Relaxed structures from a DFT study of Ni(CO)4 adsorbed on Ni/Si-terminated NiSi(111) precovered with 2.6 H per nm²

They can include metastable forms and reference structures, such as a clean host or a free molecule. Learned potentials proposed many of the starting structures, and made any amorphous part.

A slab (C4H3Ni43O4Si48), relaxed in rev-vdW-DF2 with the first 51 atoms held:
102
Lattice="12.2077 0 0 -3.6401 9.4845 0 0 0 27.5" pbc="T T F"
Si 10.925 0.632 6
Si 5.643 3.794 6
Si 0.36 6.955 6
Ni 10.224 2.833 6.214
Ni 4.942 5.995 6.214
Ni -0.341 9.156 6.214
Si 5.426 0.475 6.349
Si 0.144 3.637 6.349
Si 7.069 6.798 6.349
Si 1.746 1.488 6.425
Si 8.671 4.65 6.425
Si 3.389 7.811 6.425
Ni 3.874 2.291 6.56
Ni -1.409 5.453 6.56
Ni 5.516 8.614 6.56
Si 8.455 1.331 6.774
Si 3.172 4.492 6.774
Si -2.11 7.654 6.774
Ni 6.365 2.25 7.511
Ni 1.083 5.412 7.511
Ni 8.008 8.573 7.511
Ni -0.119 1.743 7.78
Ni 6.806 4.905 7.78
Ni 1.523 8.066 7.78
Si 9.998 2.662 8.517
Si 4.716 5.824 8.517
Si -0.567 8.985 8.517
Ni 2.372 1.702 8.731
Ni 9.297 4.863 8.731
Ni 4.015 8.025 8.731
Si 6.102 0.357 8.942
Si 4.499 2.505 8.866
Si 0.82 3.518 8.942
Si -0.783 5.667 8.866
Si 7.745 6.68 8.942
Si 6.142 8.828 8.866
Ni 8.229 1.16 9.077
Ni 2.947 4.321 9.077
Ni -2.336 7.483 9.077
Si 0.603 0.2 9.291
Si 7.528 3.361 9.291
Si 2.246 6.522 9.291
Ni 10.721 1.119 10.028
Ni 5.438 4.28 10.028
Ni 0.156 7.441 10.028
Ni 4.236 0.612 10.296
Ni -1.046 3.773 10.296
Ni 5.879 6.934 10.296
Si 2.147 1.531 11.033
Si 9.072 4.692 11.033
Si 3.789 7.854 11.033
Ni 6.699 0.562 11.236
Ni 8.329 6.876 11.25
Ni 1.432 3.733 11.268
Si 8.849 1.365 11.408
Si 3.575 4.53 11.395
Si -1.727 7.665 11.411
Si -0.135 5.544 11.465
Si 6.792 8.714 11.457
Ni 0.369 0.007 11.585
Si 5.164 2.365 11.551
Ni 7.282 3.155 11.588
Ni 2.014 6.335 11.585
Si 1.315 8.54 11.749
Si -0.299 2.219 11.758
Si 6.585 5.372 11.844
Ni 9.802 3.15 12.527
Ni -0.815 9.446 12.539
Ni 4.489 6.308 12.629
Ni -2.036 5.796 12.837
Ni 4.892 8.992 12.802
Ni 3.294 2.64 12.873
Si 6.469 0.197 13.598
Si 8.148 6.694 13.599
Si 1.211 3.429 13.654
Ni 0.415 5.667 13.675
Ni 7.346 8.868 13.677
Si 7.934 3.278 13.841
Ni -0.507 1.845 13.925
Si 2.532 6.402 13.923
Ni 1.089 8.172 13.918
Si 0.928 0.049 13.952
Si 9.497 1.247 14.017
Ni 5.703 2.486 14.021
Si 4.143 4.426 14.023
Si -1.098 7.538 14.03
Ni 6.421 5.114 14.166
Si 3.98 0.901 14.277
Si -1.173 4.111 14.276
Si 5.676 7.436 14.305
H 3.53 0.882 15.716
H 10.592 4.127 15.714
H 5.246 7.558 15.742
C 6.063 2.125 15.821
C 6.937 5.301 15.927
Ni 5.312 4.014 16.166
C 3.514 4.151 16.355
O 6.495 1.364 16.601
O 7.674 5.752 16.718
O 2.46 4.123 16.83
C 5.741 3.927 17.9
O 5.957 3.878 19.022

A slab (C4H3Ni43O4Si48), relaxed in rev-vdW-DF2 with the first 51 atoms held:
102
Lattice="12.2077 0 0 -3.6401 9.4845 0 0 0 27.5" pbc="T T F"
Si 10.925 0.632 6
Si 5.643 3.794 6
Si 0.36 6.955 6
Ni 10.224 2.833 6.214
Ni 4.942 5.995 6.214
Ni -0.341 9.156 6.214
Si 5.426 0.475 6.349
Si 0.144 3.637 6.349
Si 7.069 6.798 6.349
Si 1.746 1.488 6.425
Si 8.671 4.65 6.425
Si 3.389 7.811 6.425
Ni 3.874 2.291 6.56
Ni -1.409 5.453 6.56
Ni 5.516 8.614 6.56
Si 8.455 1.331 6.774
Si 3.172 4.492 6.774
Si -2.11 7.654 6.774
Ni 6.365 2.25 7.511
Ni 1.083 5.412 7.511
Ni 8.008 8.573 7.511
Ni -0.119 1.743 7.78
Ni 6.806 4.905 7.78
Ni 1.523 8.066 7.78
Si 9.998 2.662 8.517
Si 4.716 5.824 8.517
Si -0.567 8.985 8.517
Ni 2.372 1.702 8.731
Ni 9.297 4.863 8.731
Ni 4.015 8.025 8.731
Si 6.102 0.357 8.942
Si 4.499 2.505 8.866
Si 0.82 3.518 8.942
Si -0.783 5.667 8.866
Si 7.745 6.68 8.942
Si 6.142 8.828 8.866
Ni 8.229 1.16 9.077
Ni 2.947 4.321 9.077
Ni -2.336 7.483 9.077
Si 0.603 0.2 9.291
Si 7.528 3.361 9.291
Si 2.246 6.522 9.291
Ni 10.721 1.119 10.028
Ni 5.438 4.28 10.028
Ni 0.156 7.441 10.028
Ni 4.236 0.612 10.296
Ni -1.046 3.773 10.296
Ni 5.879 6.934 10.296
Si 2.147 1.531 11.033
Si 9.072 4.692 11.033
Si 3.789 7.854 11.033
Ni 1.432 3.732 11.221
Ni 6.683 0.576 11.339
Ni 8.34 6.894 11.308
Si 8.856 1.374 11.422
Si 3.576 4.508 11.419
Si -1.708 7.667 11.432
Si 6.828 8.726 11.368
Si 5.15 2.393 11.461
Ni 7.311 3.148 11.547
Si -0.121 5.544 11.463
Ni 0.406 0.048 11.624
Ni 2.015 6.322 11.571
Si -0.31 2.235 11.757
Si 6.591 5.361 11.801
Si 1.327 8.527 11.773
Ni 4.479 6.298 12.547
Ni -0.776 9.452 12.584
Ni 9.723 3.084 12.731
Ni 4.973 8.956 12.696
Ni 3.26 2.626 12.829
Ni -2.005 5.748 12.833
Ni 7.426 8.705 13.542
Si 1.253 3.495 13.594
Ni 5.733 2.511 13.67
Ni 0.448 5.685 13.676
Si 8.16 6.49 13.692
Si 6.456 0.251 13.837
Ni -0.41 1.763 13.918
Si 7.787 3.437 13.863
Si 2.582 6.402 13.934
Ni 1.132 8.161 13.943
Si 4.149 4.392 14.044
Ni 6.29 5.111 14.017
Si -1.041 7.495 14.031
Si -2.684 9.321 13.98
Si 9.639 1.045 14.135
Si 5.711 7.347 14.223
Si 4.079 0.978 14.296
Si -1.097 4.095 14.284
C 4.458 9.426 14.744
H 0.801 1.172 14.942
O 4.776 8.196 15.398
H 3.623 1.022 15.731
H -1.375 4.112 15.758
Ni 8.507 1.388 16.316
C 8.462 3.155 16.709
C 10.003 0.691 17.088
C 7.017 0.752 17.149
O 8.401 4.189 17.21
O 10.938 0.297 17.622
O 6.087 0.331 17.668

A slab (C4H3Ni43O4Si48), relaxed in rev-vdW-DF2 with the first 51 atoms held:
102
Lattice="12.2077 0 0 -3.6401 9.4845 0 0 0 27.5" pbc="T T F"
Si 10.925 0.632 6
Si 5.643 3.794 6
Si 0.36 6.955 6
Ni 10.224 2.833 6.214
Ni 4.942 5.995 6.214
Ni -0.341 9.156 6.214
Si 5.426 0.475 6.349
Si 0.144 3.637 6.349
Si 7.069 6.798 6.349
Si 1.746 1.488 6.425
Si 8.671 4.65 6.425
Si 3.389 7.811 6.425
Ni 3.874 2.291 6.56
Ni -1.409 5.453 6.56
Ni 5.516 8.614 6.56
Si 8.455 1.331 6.774
Si 3.172 4.492 6.774
Si -2.11 7.654 6.774
Ni 6.365 2.25 7.511
Ni 1.083 5.412 7.511
Ni 8.008 8.573 7.511
Ni -0.119 1.743 7.78
Ni 6.806 4.905 7.78
Ni 1.523 8.066 7.78
Si 9.998 2.662 8.517
Si 4.716 5.824 8.517
Si -0.567 8.985 8.517
Ni 2.372 1.702 8.731
Ni 9.297 4.863 8.731
Ni 4.015 8.025 8.731
Si 6.102 0.357 8.942
Si 4.499 2.505 8.866
Si 0.82 3.518 8.942
Si -0.783 5.667 8.866
Si 7.745 6.68 8.942
Si 6.142 8.828 8.866
Ni 8.229 1.16 9.077
Ni 2.947 4.321 9.077
Ni -2.336 7.483 9.077
Si 0.603 0.2 9.291
Si 7.528 3.361 9.291
Si 2.246 6.522 9.291
Ni 10.721 1.119 10.028
Ni 5.438 4.28 10.028
Ni 0.156 7.441 10.028
Ni 4.236 0.612 10.296
Ni -1.046 3.773 10.296
Ni 5.879 6.934 10.296
Si 2.147 1.531 11.033
Si 9.072 4.692 11.033
Si 3.789 7.854 11.033
Ni 6.714 0.592 11.26
Ni 1.422 3.72 11.269
Ni 8.325 6.9 11.314
Si 8.869 1.383 11.408
Si 5.171 2.391 11.432
Si 3.57 4.526 11.399
Si -0.092 5.55 11.392
Si -1.712 7.711 11.419
Si 6.81 8.728 11.441
Ni 7.32 3.181 11.57
Ni 2.042 6.346 11.595
Ni -3.244 9.483 11.553
Si -0.371 2.211 11.826
Si 6.596 5.376 11.848
Si 1.341 8.555 11.755
Ni 9.733 3.17 12.642
Ni 4.498 6.305 12.616
Ni -1.952 5.797 12.681
Ni -0.835 9.44 12.736
Ni 3.276 2.572 12.81
Ni 4.917 8.948 12.778
Ni 5.758 2.496 13.631
Si 1.22 3.402 13.644
Ni 0.47 5.582 13.6
Si 6.55 0.287 13.652
Si 8.043 6.6 13.716
Ni 7.407 8.83 13.658
Si 0.863 0.382 13.855
Si 4.144 4.335 13.912
Ni 1.242 8.15 13.927
Si 9.465 1.179 13.964
Ni -0.629 2.007 14.037
Si 7.858 3.255 13.973
Si 2.566 6.283 13.992
Si -0.855 7.43 13.993
Ni 6.289 5.068 14.141
Si 4.182 0.958 14.307
Si 5.665 7.432 14.329
Si -1.423 4.399 14.397
C 9.56 5.965 14.701
O -1.935 7.094 15.258
H -1.23 3.711 15.736
H 3.824 1.015 15.766
H 5.243 7.592 15.763
Ni 8.086 4.955 15.878
C 6.042 4.925 15.988
C 8.435 3.432 16.778
O 5.372 4.831 16.94
C 8.208 6.311 17.082
O 8.622 2.528 17.462
O 8.359 7.127 17.869

A slab (C4H3Ni43O4Si48), relaxed in rev-vdW-DF2 with the first 51 atoms held:
102
Lattice="12.2077 0 0 -3.6401 9.4845 0 0 0 27.5" pbc="T T F"
Si 10.925 0.632 6
Si 5.643 3.794 6
Si 0.36 6.955 6
Ni 10.224 2.833 6.214
Ni 4.942 5.995 6.214
Ni -0.341 9.156 6.214
Si 5.426 0.475 6.349
Si 0.144 3.637 6.349
Si 7.069 6.798 6.349
Si 1.746 1.488 6.425
Si 8.671 4.65 6.425
Si 3.389 7.811 6.425
Ni 3.874 2.291 6.56
Ni -1.409 5.453 6.56
Ni 5.516 8.614 6.56
Si 8.455 1.331 6.774
Si 3.172 4.492 6.774
Si -2.11 7.654 6.774
Ni 6.365 2.25 7.511
Ni 1.083 5.412 7.511
Ni 8.008 8.573 7.511
Ni -0.119 1.743 7.78
Ni 6.806 4.905 7.78
Ni 1.523 8.066 7.78
Si 9.998 2.662 8.517
Si 4.716 5.824 8.517
Si -0.567 8.985 8.517
Ni 2.372 1.702 8.731
Ni 9.297 4.863 8.731
Ni 4.015 8.025 8.731
Si 6.102 0.357 8.942
Si 4.499 2.505 8.866
Si 0.82 3.518 8.942
Si -0.783 5.667 8.866
Si 7.745 6.68 8.942
Si 6.142 8.828 8.866
Ni 8.229 1.16 9.077
Ni 2.947 4.321 9.077
Ni -2.336 7.483 9.077
Si 0.603 0.2 9.291
Si 7.528 3.361 9.291
Si 2.246 6.522 9.291
Ni 10.721 1.119 10.028
Ni 5.438 4.28 10.028
Ni 0.156 7.441 10.028
Ni 4.236 0.612 10.296
Ni -1.046 3.773 10.296
Ni 5.879 6.934 10.296
Si 2.147 1.531 11.033
Si 9.072 4.692 11.033
Si 3.789 7.854 11.033
Ni 6.701 0.572 11.224
Ni 1.435 3.738 11.243
Ni 8.341 6.865 11.232
Si 8.845 1.373 11.408
Si 3.579 4.514 11.389
Si -1.722 7.666 11.413
Si -0.129 5.549 11.463
Si 6.8 8.708 11.454
Ni 0.382 0.01 11.584
Si 5.171 2.363 11.56
Ni 7.281 3.157 11.558
Ni 2.018 6.33 11.578
Si -0.285 2.224 11.74
Si 1.33 8.543 11.745
Si 6.571 5.381 11.87
Ni -0.796 9.452 12.537
Ni 9.756 3.117 12.638
Ni 4.479 6.306 12.594
Ni -2.023 5.776 12.839
Ni 4.898 9.02 12.819
Ni 3.304 2.64 12.871
Si 6.477 0.243 13.596
Si 1.228 3.452 13.628
Si 8.213 6.698 13.594
Si 7.856 3.589 13.736
Ni 0.41 5.678 13.679
Ni 7.401 8.887 13.671
Ni -0.449 1.847 13.898
Si 2.519 6.4 13.916
Ni 1.108 8.189 13.914
Si 0.977 0.059 13.968
Si 4.099 4.43 14.038
Si -1.081 7.547 14.024
Si 9.572 1.196 14.097
Ni 5.73 2.528 14.055
Si 5.781 7.456 14.164
Si 4.003 0.913 14.281
Si -1.145 4.101 14.296
Ni 6.33 5.233 14.259
H 8.95 1.432 15.444
H 3.551 0.898 15.72
H -1.553 4.126 15.744
C 6.105 2.177 15.837
C 6.823 5.372 16.041
Ni 5.253 4.047 16.212
C 3.443 4.12 16.354
O 6.553 1.441 16.631
O 2.378 4.055 16.8
O 7.568 5.819 16.825
C 5.634 3.92 17.952
O 5.822 3.842 19.077

A slab (C4H3Ni43O4Si48), relaxed in rev-vdW-DF2 with the first 51 atoms held:
102
Lattice="12.2077 0 0 -3.6401 9.4845 0 0 0 27.5" pbc="T T F"
Si 10.925 0.632 6
Si 5.643 3.794 6
Si 0.36 6.955 6
Ni 10.224 2.833 6.214
Ni 4.942 5.995 6.214
Ni -0.341 9.156 6.214
Si 5.426 0.475 6.349
Si 0.144 3.637 6.349
Si 7.069 6.798 6.349
Si 1.746 1.488 6.425
Si 8.671 4.65 6.425
Si 3.389 7.811 6.425
Ni 3.874 2.291 6.56
Ni -1.409 5.453 6.56
Ni 5.516 8.614 6.56
Si 8.455 1.331 6.774
Si 3.172 4.492 6.774
Si -2.11 7.654 6.774
Ni 6.365 2.25 7.511
Ni 1.083 5.412 7.511
Ni 8.008 8.573 7.511
Ni -0.119 1.743 7.78
Ni 6.806 4.905 7.78
Ni 1.523 8.066 7.78
Si 9.998 2.662 8.517
Si 4.716 5.824 8.517
Si -0.567 8.985 8.517
Ni 2.372 1.702 8.731
Ni 9.297 4.863 8.731
Ni 4.015 8.025 8.731
Si 6.102 0.357 8.942
Si 4.499 2.505 8.866
Si 0.82 3.518 8.942
Si -0.783 5.667 8.866
Si 7.745 6.68 8.942
Si 6.142 8.828 8.866
Ni 8.229 1.16 9.077
Ni 2.947 4.321 9.077
Ni -2.336 7.483 9.077
Si 0.603 0.2 9.291
Si 7.528 3.361 9.291
Si 2.246 6.522 9.291
Ni 10.721 1.119 10.028
Ni 5.438 4.28 10.028
Ni 0.156 7.441 10.028
Ni 4.236 0.612 10.296
Ni -1.046 3.773 10.296
Ni 5.879 6.934 10.296
Si 2.147 1.531 11.033
Si 9.072 4.692 11.033
Si 3.789 7.854 11.033
Ni 8.337 6.877 11.231
Ni 6.703 0.572 11.256
Ni 1.429 3.735 11.256
Si 8.854 1.361 11.417
Si 3.574 4.545 11.415
Si -1.722 7.67 11.415
Si 5.149 2.385 11.468
Si -0.131 5.544 11.471
Si 6.797 8.712 11.457
Ni 0.371 0.01 11.592
Ni 7.292 3.164 11.572
Ni 2.012 6.342 11.583
Si -0.31 2.222 11.758
Si 1.33 8.548 11.756
Si 6.59 5.374 11.858
Ni -0.794 9.454 12.546
Ni 9.781 3.141 12.559
Ni 4.502 6.301 12.636
Ni 3.275 2.656 12.832
Ni -2.031 5.791 12.837
Ni 4.898 8.973 12.805
Si 1.222 3.441 13.64
Si 8.187 6.73 13.569
Si 6.493 0.256 13.657
Ni 5.694 2.513 13.711
Ni 0.424 5.673 13.682
Ni 7.356 8.86 13.686
Ni -0.49 1.839 13.922
Si 7.864 3.043 13.868
Si 2.552 6.379 13.932
Ni 1.12 8.162 13.914
Si 0.952 0.049 13.95
Si 9.528 1.205 14.037
Si -1.081 7.548 14.02
Si 4.17 4.39 14.072
Si 4.088 0.935 14.236
Ni 6.458 5.036 14.207
Si -1.161 4.111 14.271
Si 5.692 7.398 14.309
H 3.671 0.906 15.683
H -1.555 4.114 15.723
C 7.433 5.207 15.691
H 5.279 7.539 15.746
Ni 4.963 3.955 16.287
C 3.257 3.485 16.539
O 8.122 5.349 16.612
C 6.037 2.568 16.773
O 2.171 3.249 16.838
O 6.649 1.699 17.21
C 5.138 5.367 17.423
O 5.164 6.178 18.232

A slab (C4H3Ni43O4Si48), relaxed in rev-vdW-DF2 with the first 51 atoms held:
102
Lattice="12.2077 0 0 -3.6401 9.4845 0 0 0 27.5" pbc="T T F"
Si 10.925 0.632 6
Si 5.643 3.794 6
Si 0.36 6.955 6
Ni 10.224 2.833 6.214
Ni 4.942 5.995 6.214
Ni -0.341 9.156 6.214
Si 5.426 0.475 6.349
Si 0.144 3.637 6.349
Si 7.069 6.798 6.349
Si 1.746 1.488 6.425
Si 8.671 4.65 6.425
Si 3.389 7.811 6.425
Ni 3.874 2.291 6.56
Ni -1.409 5.453 6.56
Ni 5.516 8.614 6.56
Si 8.455 1.331 6.774
Si 3.172 4.492 6.774
Si -2.11 7.654 6.774
Ni 6.365 2.25 7.511
Ni 1.083 5.412 7.511
Ni 8.008 8.573 7.511
Ni -0.119 1.743 7.78
Ni 6.806 4.905 7.78
Ni 1.523 8.066 7.78
Si 9.998 2.662 8.517
Si 4.716 5.824 8.517
Si -0.567 8.985 8.517
Ni 2.372 1.702 8.731
Ni 9.297 4.863 8.731
Ni 4.015 8.025 8.731
Si 6.102 0.357 8.942
Si 4.499 2.505 8.866
Si 0.82 3.518 8.942
Si -0.783 5.667 8.866
Si 7.745 6.68 8.942
Si 6.142 8.828 8.866
Ni 8.229 1.16 9.077
Ni 2.947 4.321 9.077
Ni -2.336 7.483 9.077
Si 0.603 0.2 9.291
Si 7.528 3.361 9.291
Si 2.246 6.522 9.291
Ni 10.721 1.119 10.028
Ni 5.438 4.28 10.028
Ni 0.156 7.441 10.028
Ni 4.236 0.612 10.296
Ni -1.046 3.773 10.296
Ni 5.879 6.934 10.296
Si 2.147 1.531 11.033
Si 9.072 4.692 11.033
Si 3.789 7.854 11.033
Ni 6.702 0.568 11.269
Ni 1.421 3.73 11.267
Ni 8.346 6.89 11.266
Si 8.853 1.352 11.424
Si 3.572 4.512 11.428
Si -1.711 7.673 11.428
Si 5.161 2.384 11.467
Si -0.121 5.545 11.467
Si 6.804 8.707 11.465
Ni 0.381 0.009 11.583
Ni 7.306 3.172 11.585
Ni 2.024 6.332 11.585
Si -0.317 2.219 11.761
Si 6.606 5.379 11.763
Si 1.325 8.541 11.766
Ni 9.774 3.134 12.581
Ni 4.49 6.293 12.584
Ni -0.79 9.455 12.581
Ni 3.27 2.615 12.835
Ni -2.012 5.777 12.836
Ni 4.912 8.937 12.835
Si 6.514 0.251 13.673
Ni 5.738 2.489 13.677
Si 1.231 3.412 13.668
Ni 0.455 5.651 13.677
Si 8.157 6.574 13.665
Ni 7.38 8.813 13.674
Si 0.945 0.031 13.939
Ni -0.499 1.822 13.923
Si 7.869 3.192 13.946
Ni 6.427 4.983 13.926
Si 2.586 6.356 13.945
Ni 1.143 8.147 13.93
Si 9.515 1.195 13.989
Si 4.231 4.353 14.007
Si -1.053 7.516 14.009
Si 4.134 0.944 14.275
Si -1.146 4.105 14.274
Si 5.782 7.265 14.27
H 3.726 0.958 15.724
H -1.552 4.113 15.725
H 5.385 7.269 15.723
O 8.748 6.931 17.083
O 8.564 0.459 17.299
O 0.882 2.271 17.365
C 8.347 7.931 17.478
C 9.653 0.283 17.614
C 0.207 1.388 17.649
Ni 11.359 0.004 18.156
C 7.738 9.383 19.964
O 7.747 9.316 21.108

A slab (C4H3Ni43O4Si48), relaxed in rev-vdW-DF2 with the first 51 atoms held:
102
Lattice="12.2077 0 0 -3.6401 9.4845 0 0 0 30" pbc="T T F"
Si 10.925 0.632 6
Si 5.643 3.794 6
Si 0.36 6.955 6
Ni 10.224 2.833 6.214
Ni 4.942 5.995 6.214
Ni -0.341 9.156 6.214
Si 5.426 0.475 6.349
Si 0.144 3.637 6.349
Si 7.069 6.798 6.349
Si 1.746 1.488 6.425
Si 8.671 4.65 6.425
Si 3.389 7.811 6.425
Ni 3.874 2.291 6.56
Ni -1.409 5.453 6.56
Ni 5.516 8.614 6.56
Si 8.455 1.331 6.774
Si 3.172 4.492 6.774
Si -2.11 7.654 6.774
Ni 6.365 2.25 7.511
Ni 1.083 5.412 7.511
Ni 8.008 8.573 7.511
Ni -0.119 1.743 7.78
Ni 6.806 4.905 7.78
Ni 1.523 8.066 7.78
Si 9.998 2.662 8.517
Si 4.716 5.824 8.517
Si -0.567 8.985 8.517
Ni 2.372 1.702 8.731
Ni 9.297 4.863 8.731
Ni 4.015 8.025 8.731
Si 6.102 0.357 8.942
Si 4.499 2.505 8.866
Si 0.82 3.518 8.942
Si -0.783 5.667 8.866
Si 7.745 6.68 8.942
Si 6.142 8.828 8.866
Ni 8.229 1.16 9.077
Ni 2.947 4.321 9.077
Ni -2.336 7.483 9.077
Si 0.603 0.2 9.291
Si 7.528 3.361 9.291
Si 2.246 6.522 9.291
Ni 10.721 1.119 10.028
Ni 5.438 4.28 10.028
Ni 0.156 7.441 10.028
Ni 4.236 0.612 10.296
Ni -1.046 3.773 10.296
Ni 5.879 6.934 10.296
Si 2.147 1.531 11.033
Si 9.072 4.692 11.033
Si 3.789 7.854 11.033
Ni 6.704 0.569 11.267
Ni 1.421 3.729 11.268
Ni 8.346 6.891 11.268
Si 8.855 1.351 11.429
Si 3.572 4.513 11.426
Si -1.711 7.673 11.427
Si 5.162 2.384 11.467
Si -0.12 5.545 11.465
Si 6.804 8.707 11.466
Ni 0.382 0.01 11.584
Ni 7.307 3.172 11.586
Ni 2.025 6.333 11.584
Si -0.318 2.219 11.766
Si 6.608 5.38 11.765
Si 1.326 8.542 11.764
Ni 9.775 3.132 12.585
Ni 4.493 6.294 12.583
Ni -0.791 9.454 12.581
Ni 3.271 2.615 12.835
Ni -2.011 5.776 12.834
Ni 4.915 8.938 12.836
Si 6.516 0.251 13.669
Ni 5.738 2.489 13.68
Si 1.234 3.415 13.672
Ni 0.457 5.654 13.675
Si 8.158 6.573 13.671
Ni 7.382 8.813 13.677
Si 0.946 0.028 13.945
Ni -0.495 1.822 13.929
Si 7.869 3.191 13.947
Ni 6.429 4.983 13.929
Si 2.588 6.351 13.946
Ni 1.147 8.144 13.925
Si 9.516 1.192 14.009
Si 4.233 4.354 14
Si -1.05 7.514 14.005
Si 4.138 0.94 14.269
Si -1.142 4.106 14.274
Si 5.781 7.266 14.276
H 3.731 0.946 15.719
H -1.538 4.124 15.724
H 5.377 7.28 15.726
O 2.474 8.734 17.413
O 3.989 3.619 17.471
C 6.143 0.31 17.85
O 8.803 3.19 17.78
C 4.851 2.983 17.88
C 7.793 2.732 18.073
Ni 6.211 1.983 18.54
C 6.075 1.904 20.343
O 5.986 1.856 21.484

A slab (H3Ni42Si48), relaxed in rev-vdW-DF2 with the first 51 atoms held:
93
Lattice="12.2077 0 0 -3.6401 9.4845 0 0 0 27.5" pbc="T T F"
Si 10.925 0.632 6
Si 5.643 3.794 6
Si 0.36 6.955 6
Ni 10.224 2.833 6.214
Ni 4.942 5.995 6.214
Ni -0.341 9.156 6.214
Si 5.426 0.475 6.349
Si 0.144 3.637 6.349
Si 7.069 6.798 6.349
Si 1.746 1.488 6.425
Si 8.671 4.65 6.425
Si 3.389 7.811 6.425
Ni 3.874 2.291 6.56
Ni -1.409 5.453 6.56
Ni 5.516 8.614 6.56
Si 8.455 1.331 6.774
Si 3.172 4.492 6.774
Si -2.11 7.654 6.774
Ni 6.365 2.25 7.511
Ni 1.083 5.412 7.511
Ni 8.008 8.573 7.511
Ni -0.119 1.743 7.78
Ni 6.806 4.905 7.78
Ni 1.523 8.066 7.78
Si 9.998 2.662 8.517
Si 4.716 5.824 8.517
Si -0.567 8.985 8.517
Ni 2.372 1.702 8.731
Ni 9.297 4.863 8.731
Ni 4.015 8.025 8.731
Si 6.102 0.357 8.942
Si 4.499 2.505 8.866
Si 0.82 3.518 8.942
Si -0.783 5.667 8.866
Si 7.745 6.68 8.942
Si 6.142 8.828 8.866
Ni 8.229 1.16 9.077
Ni 2.947 4.321 9.077
Ni -2.336 7.483 9.077
Si 0.603 0.2 9.291
Si 7.528 3.361 9.291
Si 2.246 6.522 9.291
Ni 10.721 1.119 10.028
Ni 5.438 4.28 10.028
Ni 0.156 7.441 10.028
Ni 4.236 0.612 10.296
Ni -1.046 3.773 10.296
Ni 5.879 6.934 10.296
Si 2.147 1.531 11.033
Si 9.072 4.692 11.033
Si 3.789 7.854 11.033
Ni 6.703 0.568 11.268
Ni 1.421 3.729 11.268
Ni 8.346 6.891 11.268
Si 8.855 1.351 11.427
Si 3.572 4.513 11.427
Si -1.71 7.674 11.428
Si 5.162 2.384 11.465
Si -0.121 5.545 11.465
Si 6.804 8.707 11.464
Ni 0.382 0.01 11.584
Ni 7.307 3.171 11.583
Ni 2.024 6.333 11.584
Si -0.318 2.218 11.764
Si 6.607 5.379 11.764
Si 1.325 8.541 11.764
Ni 9.773 3.133 12.585
Ni 4.491 6.294 12.583
Ni -0.791 9.456 12.583
Ni 3.271 2.615 12.833
Ni -2.011 5.777 12.834
Ni 4.914 8.938 12.833
Si 6.515 0.252 13.668
Ni 5.74 2.491 13.673
Si 1.231 3.414 13.668
Ni 0.456 5.653 13.674
Si 8.155 6.574 13.667
Ni 7.382 8.813 13.673
Si 0.945 0.032 13.943
Ni -0.498 1.824 13.928
Si 7.869 3.197 13.942
Ni 6.426 4.986 13.928
Si 2.587 6.355 13.943
Ni 1.145 8.148 13.927
Si 9.515 1.19 14.004
Si 4.231 4.354 14.004
Si -1.05 7.516 14.005
Si 4.138 0.946 14.273
Si -1.145 4.107 14.273
Si 5.779 7.269 14.273
H 3.736 0.96 15.723
H -1.548 4.12 15.723
H 5.375 7.285 15.722
